Relaxed surfaces of RhSbBi (P21/c)

Miller indices refer to the conventional cell with roughly a = 6.8 Å, b = 6.7 Å, c = 6.9 Å, beta = 117.3°. A slab's termination, or an adsorbate's site, needn't be the most stable one. Unless it was free, the lattice is the bulk crystal's, which may come from another functional.

A (100) slab with H added as an adsorbate (8 Bi, 1 H, 8 Rh and 8 Sb atoms), relaxed in r2SCAN+rVV10 with the first 16 atoms held:
25
Lattice="6.7023 0 0 0 6.8405 0 0 0 24.7734" pbc="T T F"
Bi 4.313 1.666 6.043
Bi 5.74 5.086 6.043
Rh 6.7 2.708 6.878
Rh 3.353 6.128 6.878
Sb 0.941 0.29 7.094
Sb 2.41 3.71 7.094
Sb 4.305 0.151 9.044
Sb 5.749 3.572 9.044
Rh 6.672 1.145 9.412
Rh 3.381 4.565 9.412
Bi 2.417 2.103 10.24
Bi 0.934 5.523 10.24
Bi 5.769 1.318 12.033
Bi 4.285 4.738 12.033
Rh 3.321 2.275 12.862
Rh 0.03 5.696 12.862
Sb 0.956 3.264 13.248
Sb 2.398 6.684 13.248
Sb 4.29 3.185 15.179
Sb 5.789 6.617 15.158
Rh 6.696 4.179 15.395
Rh 3.393 0.826 15.467
Bi 2.348 5.215 16.167
Bi 0.944 1.797 16.288
H 3.814 0.978 16.992

A (100) slab with H added as an adsorbate (8 Bi, 1 H, 8 Rh and 8 Sb atoms), relaxed in r2SCAN+rVV10 with the first 16 atoms held:
25
Lattice="6.7023 0 0 0 6.8405 0 0 0 24.7734" pbc="T T F"
Bi 4.313 1.666 6.043
Bi 5.74 5.086 6.043
Rh 6.7 2.708 6.878
Rh 3.353 6.128 6.878
Sb 0.941 0.29 7.094
Sb 2.41 3.71 7.094
Sb 4.305 0.151 9.044
Sb 5.749 3.572 9.044
Rh 6.672 1.145 9.412
Rh 3.381 4.565 9.412
Bi 2.417 2.103 10.24
Bi 0.934 5.523 10.24
Bi 5.769 1.318 12.033
Bi 4.285 4.738 12.033
Rh 3.321 2.275 12.862
Rh 0.03 5.696 12.862
Sb 2.405 6.671 13.157
Sb 0.947 3.285 13.265
H 1.815 1.321 15.036
Sb 4.239 3.101 15.216
Sb 5.703 6.522 15.183
Rh 3.278 0.661 15.384
Rh 6.641 4.089 15.422
Bi 2.319 5.112 16.221
Bi 0.665 1.749 16.584

A (100) slab (8 Bi, 8 Rh and 8 Sb atoms), relaxed in HSE06+D4 with the first 16 atoms held:
24
Lattice="6.7023 0 0 0 6.8405 0 0 0 24.7734" pbc="T T F"
Bi 4.313 1.666 6.043
Bi 5.74 5.086 6.043
Rh 6.7 2.708 6.878
Rh 3.353 6.128 6.878
Sb 0.941 0.29 7.094
Sb 2.41 3.71 7.094
Sb 4.305 0.151 9.044
Sb 5.749 3.572 9.044
Rh 6.672 1.145 9.412
Rh 3.381 4.565 9.412
Bi 2.417 2.103 10.24
Bi 0.934 5.523 10.24
Bi 5.769 1.318 12.033
Bi 4.285 4.738 12.033
Rh 3.321 2.275 12.862
Rh 0.03 5.696 12.862
Sb 0.948 3.267 13.173
Sb 2.403 6.687 13.173
Sb 4.296 3.151 15.113
Sb 5.757 6.572 15.113
Rh 3.356 0.734 15.333
Rh 6.698 4.154 15.333
Bi 0.966 1.779 16.087
Bi 2.385 5.199 16.087

A (100) slab with H added as an adsorbate (8 Bi, 1 H, 8 Rh and 8 Sb atoms), relaxed in HSE06+D4 with the first 16 atoms held:
25
Lattice="6.7023 0 0 0 6.8405 0 0 0 24.7734" pbc="T T F"
Bi 4.313 1.666 6.043
Bi 5.74 5.086 6.043
Rh 6.7 2.708 6.878
Rh 3.353 6.128 6.878
Sb 0.941 0.29 7.094
Sb 2.41 3.71 7.094
Sb 4.305 0.151 9.044
Sb 5.749 3.572 9.044
Rh 6.672 1.145 9.412
Rh 3.381 4.565 9.412
Bi 2.417 2.103 10.24
Bi 0.934 5.523 10.24
Bi 5.769 1.318 12.033
Bi 4.285 4.738 12.033
Rh 3.321 2.275 12.862
Rh 0.03 5.696 12.862
Sb 0.948 3.256 13.215
Sb 2.399 6.681 13.188
Sb 4.291 3.185 15.128
Sb 5.798 6.64 15.104
Rh 6.684 4.187 15.346
Rh 3.396 0.83 15.401
Bi 2.342 5.236 16.016
Bi 0.942 1.808 16.209
H 3.792 0.981 16.921
